ZrMo3Ge2 (I4mm)

This crystal was derived from ZrTi3Ge2 (I4mm; itself a constructed crystal) by replacing Ti by Mo.

Method
Our DFT code relaxed the cell in r2SCAN, with our DFT code's soft PAW datasets, plane waves to 500 eV, Gaussian smearing of 0.1 eV. A copy was also relaxed with PBEsol (our DFT code).

Computing times, on virtual CPUs of a shared Intel Xeon server
Method | k-points | One run
r2SCAN (our DFT code) | 10×10×10 | 3.1 min on 1 CPU
PBEsol (our DFT code) | 10×10×10 | 2 min on 1 CPU
r2SCAN+SOC (our DFT code) | 10×10×10 | 4.9 min on 2 CPUs
MVS (VASP) | 10×10×10 | not given
HSE06 (our DFT code) | 8×8×8 | 2.6 min on 6 CPUs
One run is the wall time to compute the 6-atom cell from scratch, at fixed geometry with those k-points, plus any analysis of its bands, orbitals and charges, which differs between methods.

A machine-learned potential finds that this structure, once disturbed, distorts and gains at least 31 meV per atom. The plasma energy is the unscreened one, from the bands' slopes on the Fermi surface, which was sampled on a fine grid of its own, and not on the k-mesh. It is not the plasmon's energy, which is shifted by transitions between bands. Among metals that have been measured, Drude fits to optical data mostly come within 10% of such values for simple and noble metals. They are up to about 40% lower for transition metals and their compounds, and lower still for strongly correlated ones. The mean over directions is a root mean square. The product ρλ of resistivity and mean free path follows from the Fermi surface alone, which was sampled on a fine grid of its own, and not on the k-mesh. It assumes one mean free path λ for all electrons, and gives neither ρ nor λ by itself. The smaller it is, the less resistivity a thin film's or wire's surfaces add. As a guide to real films it is rough: among metals that have been measured, fits to resistivity against thickness match it for some, and are larger for most, at times tenfold. The mean over directions is a harmonic one, and can be far from the value in any one direction: here the values in the basal plane and along c differ by a factor of up to 2.0.

Structure
The crystal is tetragonal, I4mm (No. 107), with a = 3.889 Å, c = 13.517 Å. Its sites are Mo 2a (0, 0, 0.6654), 4b (0, 1/2, 0.3138); Ge 2a (0, 0, 0.4546), 2a (0, 0, 0.1779); Zr 2a (0, 0, 0.9829).

Properties
Property | r2SCAN | PBEsol
Formation energy (eV/atom) | −0.226 | −0.243
Volume per atom (Å³) | 17.04 | 16.51
Drude plasma energy (mean over directions), in eV | 2.13 | 2.93
Resistivity times mean free path, ρλ (mean over directions), in 10⁻¹⁶ Ω m² | 44.8 | 18.7

It has no band gap in r2SCAN, and the states at the Fermi level are mainly Mo d. It has none in HSE06 either.

Stability
At 0 K, PBEsol finds it unstable against strain.